Relaxed structures from a DFT study of Ru(tmm)(CO)3 adsorbed on Ru/Si-terminated CsCl-type RuSi(110) precovered with 2.4 tmm per nm²

They can include metastable forms and reference structures, such as a clean host or a free molecule. Learned potentials proposed many of the starting structures, and made any amorphous part.

A slab (C16H24Ru56Si56), relaxed in rev-vdW-DF2 with the first 56 atoms held:
152
Lattice="14.3579 0 0 -4.786 11.8446 0 0 0 25" pbc="T T F"
Si 3.59 0 6
Si 10.768 0 6
Ru 1.196 0.846 6
Ru 8.375 0.846 6
Si 5.982 1.692 6
Si 13.161 1.692 6
Ru 3.59 2.538 6
Ru 10.768 2.538 6
Si 1.196 3.384 6
Si 8.375 3.384 6
Ru -1.196 4.23 6
Ru 5.982 4.23 6
Si 3.59 5.076 6
Si 10.768 5.076 6
Ru 1.196 5.922 6
Ru 8.375 5.922 6
Si -1.196 6.768 6
Si 5.982 6.768 6
Ru 3.59 7.614 6
Ru 10.768 7.614 6
Si 1.197 8.46 6
Si 8.375 8.46 6
Ru -1.196 9.306 6
Ru 5.982 9.306 6
Si -3.59 10.152 6
Si 3.59 10.152 6
Ru 1.197 10.999 6
Ru 8.375 10.999 6
Si 0 0 8.072
Si 7.179 0 8.072
Ru 4.786 0.846 8.072
Ru 11.965 0.846 8.072
Si 2.393 1.692 8.072
Si 9.572 1.692 8.072
Ru 0 2.538 8.072
Ru 7.179 2.538 8.072
Si 4.786 3.384 8.072
Si 11.965 3.384 8.072
Ru 2.393 4.23 8.072
Ru 9.572 4.23 8.072
Si 0 5.076 8.072
Si 7.179 5.076 8.072
Ru -2.393 5.922 8.072
Ru 4.786 5.922 8.072
Si 2.393 6.768 8.072
Si 9.572 6.768 8.072
Ru 0 7.614 8.072
Ru 7.179 7.614 8.072
Si -2.393 8.46 8.072
Si 4.786 8.46 8.072
Ru 2.393 9.306 8.072
Ru 9.572 9.306 8.072
Si 0 10.152 8.072
Si 7.179 10.152 8.072
Ru -2.393 10.999 8.072
Ru 4.786 10.999 8.072
Ru 1.195 0.796 10.07
Ru 8.373 0.796 10.07
Ru 3.626 2.502 10.082
Ru 10.806 2.503 10.082
Ru -1.232 4.266 10.083
Ru 5.946 4.265 10.082
Ru 1.198 5.972 10.07
Ru 8.377 5.972 10.07
Ru 3.626 7.589 10.097
Ru 10.805 7.589 10.097
Ru -1.197 9.306 10.124
Ru 5.982 9.306 10.124
Ru 1.16 11.024 10.097
Ru 8.339 11.024 10.097
Si 5.992 1.698 10.168
Si 13.171 1.698 10.168
Si 1.197 3.384 10.156
Si 8.376 3.384 10.157
Si 3.581 5.071 10.168
Si 10.759 5.07 10.168
Si 1.211 8.461 10.179
Si 8.39 8.46 10.179
Si -3.604 10.152 10.179
Si 3.575 10.153 10.179
Si 3.578 0.022 10.267
Si 10.757 0.023 10.268
Si -1.185 6.746 10.267
Si 5.994 6.745 10.267
Ru -0.001 2.558 12.076
Ru 7.177 2.559 12.077
Ru 2.395 4.21 12.076
Ru 9.574 4.209 12.077
Ru 2.393 9.307 12.1
Ru 9.572 9.305 12.1
Si 0.029 0.024 12.235
Si 7.209 0.025 12.237
Ru 4.822 0.832 12.238
Ru 12.002 0.832 12.238
Si 4.786 3.384 12.209
Si 11.964 3.383 12.209
Ru 4.749 5.936 12.238
Ru 11.929 5.936 12.237
Si 2.364 6.745 12.235
Si 9.542 6.743 12.237
Ru 0.009 7.595 12.227
Ru 7.187 7.593 12.227
Si -2.409 8.496 12.178
Si 4.769 8.497 12.178
Si 0.016 10.117 12.178
Si 7.196 10.116 12.178
Ru -2.402 11.017 12.227
Ru 4.778 11.02 12.227
Si 2.326 1.767 12.624
Si 9.501 1.767 12.632
Si 0.067 5.001 12.62
Si 7.25 5.002 12.628
C 4.698 0.682 14.513
C 11.888 0.685 14.515
C -2.303 6.082 14.514
C 4.865 6.079 14.516
C -0.246 7.524 14.468
C 6.919 7.526 14.467
C -2.146 11.085 14.468
C 5.048 11.083 14.466
C 3.278 0.53 14.587
C 10.469 0.53 14.588
C 2.421 1.728 14.598
C 9.608 1.726 14.604
C -0.026 5.036 14.593
C 7.145 5.038 14.6
C -0.884 6.234 14.586
C 6.284 6.234 14.588
H 4.275 6.959 14.787
H 11.468 6.963 14.787
H -0.879 8.363 14.771
H 6.281 8.363 14.766
H -1.513 10.245 14.769
H 5.686 10.245 14.764
H 0.498 11.644 14.786
H 7.692 11.649 14.786
H 5.101 1.617 14.911
H 12.291 1.621 14.91
H 4.462 5.142 14.909
H 11.651 5.146 14.909
H 0.76 7.584 14.895
H 7.922 7.59 14.899
H -3.151 11.025 14.896
H 4.045 11.018 14.9
H 1.425 1.568 15.03
H 8.616 1.562 15.042
H 2.9 2.632 14.993
H 10.087 2.63 14.997
H -0.505 4.131 14.986
H 6.667 4.133 14.991
H 0.97 5.195 15.025
H 8.137 5.201 15.038

A slab (C16H24Ru56Si56), relaxed in rev-vdW-DF2 with the first 56 atoms held:
152
Lattice="14.3579 0 0 -4.786 11.8446 0 0 0 25" pbc="T T F"
Si 3.59 0 6
Si 10.768 0 6
Ru 1.196 0.846 6
Ru 8.375 0.846 6
Si 5.982 1.692 6
Si 13.161 1.692 6
Ru 3.59 2.538 6
Ru 10.768 2.538 6
Si 1.196 3.384 6
Si 8.375 3.384 6
Ru -1.196 4.23 6
Ru 5.982 4.23 6
Si 3.59 5.076 6
Si 10.768 5.076 6
Ru 1.196 5.922 6
Ru 8.375 5.922 6
Si -1.196 6.768 6
Si 5.982 6.768 6
Ru 3.59 7.614 6
Ru 10.768 7.614 6
Si 1.197 8.46 6
Si 8.375 8.46 6
Ru -1.196 9.306 6
Ru 5.982 9.306 6
Si -3.59 10.152 6
Si 3.59 10.152 6
Ru 1.197 10.999 6
Ru 8.375 10.999 6
Si 0 0 8.072
Si 7.179 0 8.072
Ru 4.786 0.846 8.072
Ru 11.965 0.846 8.072
Si 2.393 1.692 8.072
Si 9.572 1.692 8.072
Ru 0 2.538 8.072
Ru 7.179 2.538 8.072
Si 4.786 3.384 8.072
Si 11.965 3.384 8.072
Ru 2.393 4.23 8.072
Ru 9.572 4.23 8.072
Si 0 5.076 8.072
Si 7.179 5.076 8.072
Ru -2.393 5.922 8.072
Ru 4.786 5.922 8.072
Si 2.393 6.768 8.072
Si 9.572 6.768 8.072
Ru 0 7.614 8.072
Ru 7.179 7.614 8.072
Si -2.393 8.46 8.072
Si 4.786 8.46 8.072
Ru 2.393 9.306 8.072
Ru 9.572 9.306 8.072
Si 0 10.152 8.072
Si 7.179 10.152 8.072
Ru -2.393 10.999 8.072
Ru 4.786 10.999 8.072
Si 3.589 0 10.138
Ru 8.431 0.843 10.071
Ru 1.17 0.878 10.067
Ru 10.815 2.525 10.102
Ru 3.558 2.556 10.07
Si 8.363 3.377 10.15
Ru -1.181 4.235 10.113
Ru 5.968 4.279 10.07
Ru 1.195 5.923 10.115
Ru 8.376 5.923 10.073
Ru 3.575 7.607 10.113
Ru 10.785 7.564 10.072
Si 8.387 8.466 10.149
Ru -1.165 9.29 10.069
Ru 5.935 9.32 10.102
Ru 1.224 10.965 10.068
Ru 8.319 11.002 10.071
Si 10.768 0 10.234
Si 5.977 1.685 10.175
Si 13.182 1.669 10.247
Si 1.214 3.375 10.217
Si 3.617 5.068 10.245
Si 10.746 5.066 10.197
Si -1.224 6.776 10.245
Si 6.005 6.777 10.197
Si 1.179 8.47 10.217
Si -3.585 10.158 10.174
Si 3.569 10.175 10.247
Ru 4.772 0.808 12.083
Ru 7.166 2.55 12.08
Ru 9.506 4.201 12.107
Ru 7.243 7.642 12.106
Ru 9.581 9.292 12.078
Ru -2.381 11.035 12.082
Ru 11.983 0.854 12.229
Si 2.413 1.704 12.244
Ru 0.008 2.538 12.226
Si 11.909 3.396 12.171
Ru 2.457 4.263 12.226
Si 0.044 5.035 12.172
Si 7.142 5.067 12.226
Ru 11.949 5.861 12.224
Ru 4.804 5.978 12.224
Si 2.347 6.809 12.171
Si 9.606 6.774 12.225
Ru -0.067 7.586 12.226
Si 4.842 8.445 12.17
Ru 2.389 9.303 12.226
Si -0.019 10.14 12.244
Ru 4.767 10.992 12.229
Si 9.533 1.68 12.267
Si 7.213 10.163 12.265
Si 7.105 0.111 12.659
Si 4.826 3.234 12.67
Si -2.441 8.605 12.662
Si -4.719 11.729 12.653
C 2.649 4.608 14.439
C -0.266 7.26 14.439
C 12.118 1.033 14.489
C -0.176 2.461 14.473
C -2.351 5.867 14.499
C 4.754 5.969 14.499
C 2.59 9.367 14.472
C 4.636 10.819 14.489
C 7.154 0.005 14.621
C 13.537 1.187 14.592
C 4.86 3.46 14.616
C 4.086 4.715 14.569
C -1.703 7.13 14.566
C -2.492 8.376 14.609
C 3.219 10.649 14.592
C -4.77 11.821 14.617
H 2.115 5.521 14.727
H 0.282 6.359 14.738
H 11.523 1.909 14.771
H -0.786 3.317 14.778
H -1.739 5.007 14.781
H 4.156 6.838 14.782
H 3.214 8.519 14.769
H 5.241 9.95 14.772
H 11.739 0.095 14.897
H 0.836 2.492 14.88
H 2.231 3.722 14.922
H 10.977 5.814 14.86
H 5.785 6.006 14.859
H 0.132 8.158 14.918
H 1.581 9.319 14.885
H 5.004 11.762 14.895
H 1.022 0.122 15.026
H 7.634 0.896 15.043
H 5.883 3.564 14.993
H 10.84 8.258 14.974
H 9.096 10.933 15.03
H 1.363 11.689 15.027
H 4.329 2.628 15.097
H -1.976 9.212 15.098

A slab (C16H24Ru56Si56), relaxed in rev-vdW-DF2 with the first 56 atoms held:
152
Lattice="14.3579 0 0 -4.786 11.8446 0 0 0 25" pbc="T T F"
Si 3.59 0 6
Si 10.768 0 6
Ru 1.196 0.846 6
Ru 8.375 0.846 6
Si 5.982 1.692 6
Si 13.161 1.692 6
Ru 3.59 2.538 6
Ru 10.768 2.538 6
Si 1.196 3.384 6
Si 8.375 3.384 6
Ru -1.196 4.23 6
Ru 5.982 4.23 6
Si 3.59 5.076 6
Si 10.768 5.076 6
Ru 1.196 5.922 6
Ru 8.375 5.922 6
Si -1.196 6.768 6
Si 5.982 6.768 6
Ru 3.59 7.614 6
Ru 10.768 7.614 6
Si 1.197 8.46 6
Si 8.375 8.46 6
Ru -1.196 9.306 6
Ru 5.982 9.306 6
Si -3.59 10.152 6
Si 3.59 10.152 6
Ru 1.197 10.999 6
Ru 8.375 10.999 6
Si 0 0 8.072
Si 7.179 0 8.072
Ru 4.786 0.846 8.072
Ru 11.965 0.846 8.072
Si 2.393 1.692 8.072
Si 9.572 1.692 8.072
Ru 0 2.538 8.072
Ru 7.179 2.538 8.072
Si 4.786 3.384 8.072
Si 11.965 3.384 8.072
Ru 2.393 4.23 8.072
Ru 9.572 4.23 8.072
Si 0 5.076 8.072
Si 7.179 5.076 8.072
Ru -2.393 5.922 8.072
Ru 4.786 5.922 8.072
Si 2.393 6.768 8.072
Si 9.572 6.768 8.072
Ru 0 7.614 8.072
Ru 7.179 7.614 8.072
Si -2.393 8.46 8.072
Si 4.786 8.46 8.072
Ru 2.393 9.306 8.072
Ru 9.572 9.306 8.072
Si 0 10.152 8.072
Si 7.179 10.152 8.072
Ru -2.393 10.999 8.072
Ru 4.786 10.999 8.072
Ru 1.159 0.88 10.082
Ru 8.34 0.882 10.083
Ru 3.591 2.587 10.07
Ru 10.77 2.588 10.071
Ru -1.16 4.204 10.097
Ru 6.018 4.205 10.097
Ru 1.196 5.922 10.124
Ru 8.375 5.922 10.124
Ru 3.552 7.64 10.098
Ru 10.732 7.64 10.097
Ru -1.199 9.257 10.071
Ru 5.98 9.256 10.071
Ru 1.233 10.964 10.08
Ru 8.411 10.962 10.082
Si 3.588 0 10.157
Si 10.767 -0.001 10.156
Si 5.973 1.686 10.169
Si 13.152 1.686 10.168
Si 3.603 5.075 10.179
Si 10.783 5.076 10.179
Si -1.211 6.768 10.179
Si 5.967 6.767 10.179
Si -3.581 10.158 10.169
Si 3.598 10.158 10.168
Si 1.207 3.36 10.267
Si 8.386 3.362 10.267
Si 1.184 8.483 10.267
Si 8.364 8.482 10.266
Ru 4.787 0.824 12.077
Ru 11.966 0.825 12.075
Ru -2.393 5.922 12.101
Ru 4.784 5.921 12.101
Ru -2.396 11.02 12.078
Ru 4.783 11.018 12.076
Si 0 0 12.207
Si 7.176 -0.001 12.208
Ru -0.038 2.549 12.238
Ru 7.14 2.552 12.237
Si 4.754 3.357 12.238
Si 11.936 3.36 12.236
Ru 2.4 4.207 12.227
Ru 9.579 4.21 12.226
Si -0.018 5.111 12.178
Si 7.161 5.112 12.178
Si 2.409 6.732 12.179
Si 9.588 6.732 12.178
Ru -0.008 7.634 12.227
Ru 7.17 7.633 12.227
Si -2.363 8.486 12.237
Si 4.812 8.482 12.237
Ru 2.427 9.295 12.238
Ru 9.608 9.292 12.237
Si 2.463 1.618 12.63
Si 9.64 1.617 12.62
Si -0.073 10.226 12.632
Si 7.108 10.226 12.62
C 0.076 2.692 14.516
C 7.257 2.69 14.516
C 2.127 4.144 14.466
C 9.309 4.14 14.464
C 0.26 7.698 14.467
C 7.438 7.702 14.465
C 2.311 9.151 14.515
C 9.489 9.154 14.514
C 2.359 1.657 14.603
C 9.539 1.652 14.592
C 8.675 2.847 14.584
C 1.494 2.851 14.589
C 0.892 8.992 14.589
C 8.07 8.995 14.584
C 0.028 10.185 14.604
C 7.206 10.19 14.593
H -0.517 3.57 14.788
H 6.665 3.568 14.79
H 1.486 4.98 14.761
H 8.67 4.976 14.763
H 0.901 6.862 14.763
H 8.079 6.867 14.765
H 2.904 8.273 14.788
H 10.081 8.276 14.79
H -0.324 1.754 14.909
H 6.858 1.75 14.906
H 3.129 4.211 14.9
H 10.311 4.205 14.897
H -0.743 7.631 14.899
H 6.435 7.635 14.897
H 2.709 10.089 14.91
H 9.887 10.094 14.906
H 9.061 0.746 14.984
H 1.884 0.751 14.996
H 3.353 1.825 15.035
H 10.531 1.816 15.029
H -0.965 10.02 15.041
H 6.213 10.026 15.028
H 0.506 11.091 14.996
H 7.684 11.096 14.985

A slab (C16H24Ru56Si56), relaxed in rev-vdW-DF2 with the first 56 atoms held:
152
Lattice="14.3579 0 0 -4.786 11.8446 0 0 0 25" pbc="T T F"
Si 3.59 0 6
Si 10.768 0 6
Ru 1.196 0.846 6
Ru 8.375 0.846 6
Si 5.982 1.692 6
Si 13.161 1.692 6
Ru 3.59 2.538 6
Ru 10.768 2.538 6
Si 1.196 3.384 6
Si 8.375 3.384 6
Ru -1.196 4.23 6
Ru 5.982 4.23 6
Si 3.59 5.076 6
Si 10.768 5.076 6
Ru 1.196 5.922 6
Ru 8.375 5.922 6
Si -1.196 6.768 6
Si 5.982 6.768 6
Ru 3.59 7.614 6
Ru 10.768 7.614 6
Si 1.197 8.46 6
Si 8.375 8.46 6
Ru -1.196 9.306 6
Ru 5.982 9.306 6
Si -3.59 10.152 6
Si 3.59 10.152 6
Ru 1.197 10.999 6
Ru 8.375 10.999 6
Si 0 0 8.072
Si 7.179 0 8.072
Ru 4.786 0.846 8.072
Ru 11.965 0.846 8.072
Si 2.393 1.692 8.072
Si 9.572 1.692 8.072
Ru 0 2.538 8.072
Ru 7.179 2.538 8.072
Si 4.786 3.384 8.072
Si 11.965 3.384 8.072
Ru 2.393 4.23 8.072
Ru 9.572 4.23 8.072
Si 0 5.076 8.072
Si 7.179 5.076 8.072
Ru -2.393 5.922 8.072
Ru 4.786 5.922 8.072
Si 2.393 6.768 8.072
Si 9.572 6.768 8.072
Ru 0 7.614 8.072
Ru 7.179 7.614 8.072
Si -2.393 8.46 8.072
Si 4.786 8.46 8.072
Ru 2.393 9.306 8.072
Ru 9.572 9.306 8.072
Si 0 10.152 8.072
Si 7.179 10.152 8.072
Ru -2.393 10.999 8.072
Ru 4.786 10.999 8.072
Ru 1.209 0.891 10.069
Ru 8.388 0.891 10.07
Ru 3.592 2.549 10.124
Ru 10.77 2.55 10.124
Ru -1.198 4.219 10.124
Ru 5.981 4.219 10.124
Ru 1.184 5.878 10.07
Ru 8.363 5.878 10.069
Ru 3.633 7.59 10.069
Ru 10.811 7.59 10.07
Ru -1.197 9.306 10.083
Ru 5.983 9.307 10.083
Ru 1.154 11.022 10.07
Ru 8.332 11.023 10.069
Si 1.197 3.384 10.228
Si 8.375 3.384 10.227
Si -1.175 6.77 10.182
Si 6.004 6.771 10.181
Si 1.21 8.444 10.162
Si 8.389 8.445 10.162
Si -3.603 10.169 10.162
Si 3.576 10.168 10.162
Si -1.218 11.842 10.182
Si 5.961 11.843 10.182
Si 5.999 1.657 10.255
Si 13.179 1.657 10.255
Si 3.572 5.111 10.255
Si 10.751 5.111 10.255
Si 4.787 3.383 12.122
Si 11.964 3.385 12.122
Ru 0.017 7.635 12.107
Ru 7.197 7.636 12.106
Ru 2.393 9.304 12.084
Ru 9.572 9.309 12.083
Ru -2.411 10.978 12.107
Ru 4.768 10.977 12.106
Ru 4.755 0.841 12.224
Ru 11.933 0.844 12.225
Si 2.367 1.669 12.231
Si 9.547 1.67 12.23
Ru -0.001 2.498 12.235
Ru 7.177 2.497 12.235
Ru 2.396 4.271 12.236
Ru 9.572 4.271 12.235
Si 0.027 5.099 12.232
Si 7.203 5.098 12.229
Ru -2.363 5.926 12.225
Ru 4.819 5.926 12.224
Si -2.41 8.443 12.208
Si 4.768 8.442 12.207
Si 0.017 10.169 12.207
Si 7.197 10.171 12.207
Si 2.329 6.882 12.707
Si 9.513 6.886 12.697
Si -4.724 11.73 12.707
Si 2.453 11.728 12.698
C 4.829 0.979 14.485
C 12.002 0.997 14.485
C -0.263 2.401 14.478
C 6.917 2.392 14.478
C 2.668 4.367 14.477
C 9.822 4.378 14.479
C 4.753 5.782 14.485
C 11.917 5.779 14.485
C 6.251 1.119 14.61
C 13.425 1.132 14.611
C 3.332 5.64 14.611
C 10.493 5.647 14.611
C 2.492 6.841 14.673
C 9.663 6.853 14.667
C 2.302 11.761 14.668
C 9.472 11.771 14.673
H 4.251 1.862 14.771
H 11.428 1.884 14.765
H -0.865 3.266 14.773
H 6.31 3.253 14.776
H 3.276 3.505 14.771
H 10.422 3.513 14.779
H -1.869 4.892 14.769
H 5.333 4.9 14.767
H 4.407 0.05 14.879
H 11.575 0.072 14.882
H 0.741 2.424 14.911
H 7.92 2.417 14.911
H 1.666 4.338 14.914
H 8.816 4.358 14.908
H -2.014 6.705 14.882
H 5.175 6.711 14.879
H 2.994 7.745 15.036
H 10.169 7.755 15.027
H 1.801 10.857 15.029
H 8.965 10.87 15.035
H 0.884 0.068 15.134
H 8.075 0.06 15.122
H 1.509 6.693 15.134
H 8.676 6.715 15.123

A slab (C23H30O3Ru57Si56), relaxed in rev-vdW-DF2 with the first 56 atoms held:
169
Lattice="14.3579 0 0 -4.786 11.8446 0 0 0 27.5" pbc="T T F"
Si 3.59 0 6
Si 10.768 0 6
Ru 1.196 0.846 6
Ru 8.375 0.846 6
Si 5.982 1.692 6
Si 13.161 1.692 6
Ru 3.59 2.538 6
Ru 10.768 2.538 6
Si 1.196 3.384 6
Si 8.375 3.384 6
Ru -1.196 4.23 6
Ru 5.982 4.23 6
Si 3.59 5.076 6
Si 10.768 5.076 6
Ru 1.196 5.922 6
Ru 8.375 5.922 6
Si -1.196 6.768 6
Si 5.982 6.768 6
Ru 3.59 7.614 6
Ru 10.768 7.614 6
Si 1.197 8.46 6
Si 8.375 8.46 6
Ru -1.196 9.306 6
Ru 5.982 9.306 6
Si -3.59 10.152 6
Si 3.59 10.152 6
Ru 1.197 10.999 6
Ru 8.375 10.999 6
Si 0 0 8.072
Si 7.179 0 8.072
Ru 4.786 0.846 8.072
Ru 11.965 0.846 8.072
Si 2.393 1.692 8.072
Si 9.572 1.692 8.072
Ru 0 2.538 8.072
Ru 7.179 2.538 8.072
Si 4.786 3.384 8.072
Si 11.965 3.384 8.072
Ru 2.393 4.23 8.072
Ru 9.572 4.23 8.072
Si 0 5.076 8.072
Si 7.179 5.076 8.072
Ru -2.393 5.922 8.072
Ru 4.786 5.922 8.072
Si 2.393 6.768 8.072
Si 9.572 6.768 8.072
Ru 0 7.614 8.072
Ru 7.179 7.614 8.072
Si -2.393 8.46 8.072
Si 4.786 8.46 8.072
Ru 2.393 9.306 8.072
Ru 9.572 9.306 8.072
Si 0 10.152 8.072
Si 7.179 10.152 8.072
Ru -2.393 10.999 8.072
Ru 4.786 10.999 8.072
Ru 1.209 0.892 10.07
Ru 8.388 0.891 10.069
Ru 3.592 2.549 10.125
Ru 10.771 2.548 10.125
Ru -1.197 4.218 10.125
Ru 5.982 4.219 10.123
Ru 1.185 5.877 10.07
Ru 8.365 5.877 10.07
Ru 3.633 7.589 10.07
Ru 10.809 7.59 10.071
Ru -1.198 9.306 10.082
Ru 5.981 9.306 10.083
Ru 1.153 11.022 10.068
Ru 8.33 11.022 10.067
Si 1.197 3.385 10.229
Si 8.376 3.383 10.227
Si -1.175 6.769 10.179
Si 6.005 6.771 10.181
Si 1.211 8.444 10.161
Si 8.389 8.446 10.161
Si -3.604 10.171 10.162
Si 3.576 10.169 10.162
Si -1.218 11.843 10.181
Si 5.962 11.843 10.182
Si 6 1.657 10.256
Si 13.179 1.657 10.258
Si 3.574 5.111 10.255
Si 10.753 5.109 10.255
Si 4.788 3.384 12.122
Si 11.965 3.384 12.124
Ru 0.018 7.634 12.104
Ru 7.2 7.636 12.105
Ru 2.393 9.307 12.083
Ru 9.571 9.315 12.083
Ru -2.408 10.977 12.107
Ru 4.768 10.978 12.107
Ru 4.757 0.842 12.225
Ru 11.937 0.841 12.228
Si 2.368 1.668 12.233
Si 9.548 1.669 12.231
Ru 0 2.499 12.239
Ru 7.178 2.499 12.235
Ru 2.397 4.271 12.236
Ru 9.573 4.265 12.234
Si 0.026 5.098 12.236
Si 7.205 5.097 12.228
Ru -2.364 5.927 12.223
Ru 4.822 5.926 12.223
Si -2.414 8.442 12.199
Si 4.77 8.443 12.208
Si 0.022 10.174 12.202
Si 7.198 10.172 12.209
Si 2.33 6.882 12.697
Si 9.517 6.887 12.688
Si -4.717 11.733 12.715
Si 2.454 11.729 12.708
C 4.831 0.995 14.484
C 12.015 0.992 14.488
C -0.258 2.408 14.484
C 6.921 2.404 14.48
C 2.668 4.372 14.478
C 9.81 4.374 14.481
C 4.762 5.779 14.484
C 11.907 5.768 14.477
C 6.253 1.133 14.613
C 13.437 1.135 14.619
C 3.341 5.642 14.605
C 10.484 5.641 14.604
C 2.505 6.846 14.662
C 9.659 6.853 14.654
C 2.303 11.774 14.673
C 9.49 11.779 14.684
H 4.255 1.88 14.768
H 11.436 1.876 14.769
H -0.863 3.27 14.779
H 6.317 3.268 14.776
H 3.271 3.509 14.774
H 10.408 3.508 14.784
H -1.882 4.88 14.766
H 5.339 4.895 14.767
H 4.407 0.068 14.879
H 11.593 0.065 14.887
H 0.746 2.437 14.917
H 7.925 2.428 14.912
H 1.667 4.354 14.917
H 8.803 4.359 14.907
H -2.025 6.691 14.879
H 5.186 6.707 14.879
H 3.015 7.75 15.015
H 10.172 7.751 15.013
H 1.799 10.875 15.042
H 0.905 0.086 15.137
H 8.075 0.075 15.129
H 1.526 6.697 15.131
H 8.674 6.724 15.117
H -0.317 8.547 15.058
H 8.991 10.876 15.053
H -1.91 9.424 15.373
C -0.942 9.101 15.766
H 1.552 8.747 16.686
C -0.312 9.877 16.796
O -0.07 5.393 17.058
C 0.884 9.305 17.344
C -0.437 6.442 17.369
H -2.188 10.801 17.417
Ru -1.021 8.209 17.836
C -1.209 10.456 17.754
O 10.322 7.625 17.928
C -2.901 7.82 17.896
H 1.352 9.786 18.204
H -0.795 10.967 18.624
C -0.714 8.059 19.726
O -0.505 8.007 20.858

A slab (C23H30O3Ru57Si56), relaxed in rev-vdW-DF2 with the first 56 atoms held:
169
Lattice="14.3579 0 0 -4.786 11.8446 0 0 0 27.5" pbc="T T F"
Si 3.59 0 6
Si 10.768 0 6
Ru 1.196 0.846 6
Ru 8.375 0.846 6
Si 5.982 1.692 6
Si 13.161 1.692 6
Ru 3.59 2.538 6
Ru 10.768 2.538 6
Si 1.196 3.384 6
Si 8.375 3.384 6
Ru -1.196 4.23 6
Ru 5.982 4.23 6
Si 3.59 5.076 6
Si 10.768 5.076 6
Ru 1.196 5.922 6
Ru 8.375 5.922 6
Si -1.196 6.768 6
Si 5.982 6.768 6
Ru 3.59 7.614 6
Ru 10.768 7.614 6
Si 1.197 8.46 6
Si 8.375 8.46 6
Ru -1.196 9.306 6
Ru 5.982 9.306 6
Si -3.59 10.152 6
Si 3.59 10.152 6
Ru 1.197 10.999 6
Ru 8.375 10.999 6
Si 0 0 8.072
Si 7.179 0 8.072
Ru 4.786 0.846 8.072
Ru 11.965 0.846 8.072
Si 2.393 1.692 8.072
Si 9.572 1.692 8.072
Ru 0 2.538 8.072
Ru 7.179 2.538 8.072
Si 4.786 3.384 8.072
Si 11.965 3.384 8.072
Ru 2.393 4.23 8.072
Ru 9.572 4.23 8.072
Si 0 5.076 8.072
Si 7.179 5.076 8.072
Ru -2.393 5.922 8.072
Ru 4.786 5.922 8.072
Si 2.393 6.768 8.072
Si 9.572 6.768 8.072
Ru 0 7.614 8.072
Ru 7.179 7.614 8.072
Si -2.393 8.46 8.072
Si 4.786 8.46 8.072
Ru 2.393 9.306 8.072
Ru 9.572 9.306 8.072
Si 0 10.152 8.072
Si 7.179 10.152 8.072
Ru -2.393 10.999 8.072
Ru 4.786 10.999 8.072
Ru 1.208 0.892 10.07
Ru 8.388 0.891 10.069
Ru 3.591 2.55 10.125
Ru 10.771 2.547 10.125
Ru -1.197 4.218 10.125
Ru 5.981 4.219 10.124
Ru 1.185 5.877 10.069
Ru 8.364 5.877 10.07
Ru 3.633 7.59 10.07
Ru 10.809 7.59 10.07
Ru -1.198 9.306 10.082
Ru 5.981 9.306 10.083
Ru 1.152 11.022 10.068
Ru 8.33 11.022 10.067
Si 3.568 -0.001 10.181
Si 1.197 3.385 10.23
Si 8.376 3.383 10.227
Si -1.175 6.77 10.179
Si 6.004 6.771 10.181
Si 1.211 8.444 10.161
Si 8.389 8.446 10.161
Si -3.604 10.171 10.162
Si 3.576 10.169 10.162
Si 5.962 11.843 10.182
Si 6 1.657 10.256
Si 13.179 1.657 10.258
Si 3.573 5.111 10.256
Si 10.752 5.109 10.254
Si 4.787 3.385 12.123
Si 11.965 3.384 12.124
Ru 0.017 7.635 12.104
Ru 7.199 7.636 12.105
Ru 2.393 9.307 12.084
Ru 9.571 9.314 12.083
Ru -2.409 10.978 12.107
Ru 4.768 10.978 12.108
Ru 4.756 0.843 12.225
Ru 11.937 0.841 12.228
Si 2.368 1.669 12.233
Si 9.547 1.669 12.232
Ru 0 2.5 12.238
Ru 7.177 2.499 12.235
Ru 2.396 4.273 12.237
Ru 9.573 4.265 12.234
Si 0.025 5.099 12.236
Si 7.204 5.097 12.228
Ru -2.365 5.928 12.222
Ru 4.82 5.927 12.225
Si -2.415 8.442 12.198
Si 4.769 8.444 12.208
Si 0.022 10.174 12.203
Si 7.197 10.172 12.209
Si 2.328 6.883 12.701
Si 9.515 6.886 12.688
Si -4.718 11.733 12.713
Si 2.453 11.728 12.709
C 4.828 0.999 14.483
C 12.015 0.991 14.488
C -0.258 2.408 14.483
C 6.921 2.404 14.48
C 2.66 4.377 14.48
C 9.81 4.372 14.481
C 4.755 5.783 14.486
C 11.906 5.769 14.475
C 6.251 1.135 14.612
C 13.437 1.135 14.618
C 3.333 5.646 14.61
C 10.483 5.64 14.603
C 2.497 6.85 14.668
C 9.657 6.85 14.655
C 2.298 11.774 14.674
C 9.49 11.779 14.683
H 4.254 1.885 14.767
H 11.435 1.874 14.769
H -0.865 3.27 14.779
H 6.318 3.269 14.775
H 3.263 3.513 14.777
H 10.409 3.507 14.783
H -1.881 4.883 14.765
H 5.331 4.898 14.769
H 4.403 0.073 14.878
H 11.594 0.063 14.886
H 0.745 2.438 14.916
H 7.925 2.427 14.912
H 1.659 4.357 14.918
H 8.804 4.356 14.907
H -2.028 6.693 14.876
H 5.179 6.711 14.88
H 10.17 7.749 15.014
H 3.005 7.755 15.023
H 1.792 10.876 15.041
H 0.906 0.087 15.134
H 8.07 0.073 15.132
H 1.517 6.701 15.135
H 8.672 6.721 15.117
H -0.48 8.639 15.066
H 8.992 10.875 15.053
H -2.083 9.491 15.401
C -1.106 9.18 15.782
H 1.401 8.856 16.669
C -0.477 9.96 16.809
O -0.135 5.486 17.058
C 0.735 9.402 17.338
C -0.531 6.524 17.372
H -2.358 10.853 17.457
Ru -1.148 8.277 17.849
C -1.37 10.52 17.781
C -3.021 7.857 17.923
O 10.204 7.644 17.963
H 1.208 9.884 18.195
H -0.953 11.033 18.649
C -0.821 8.122 19.735
O -0.601 8.066 20.864
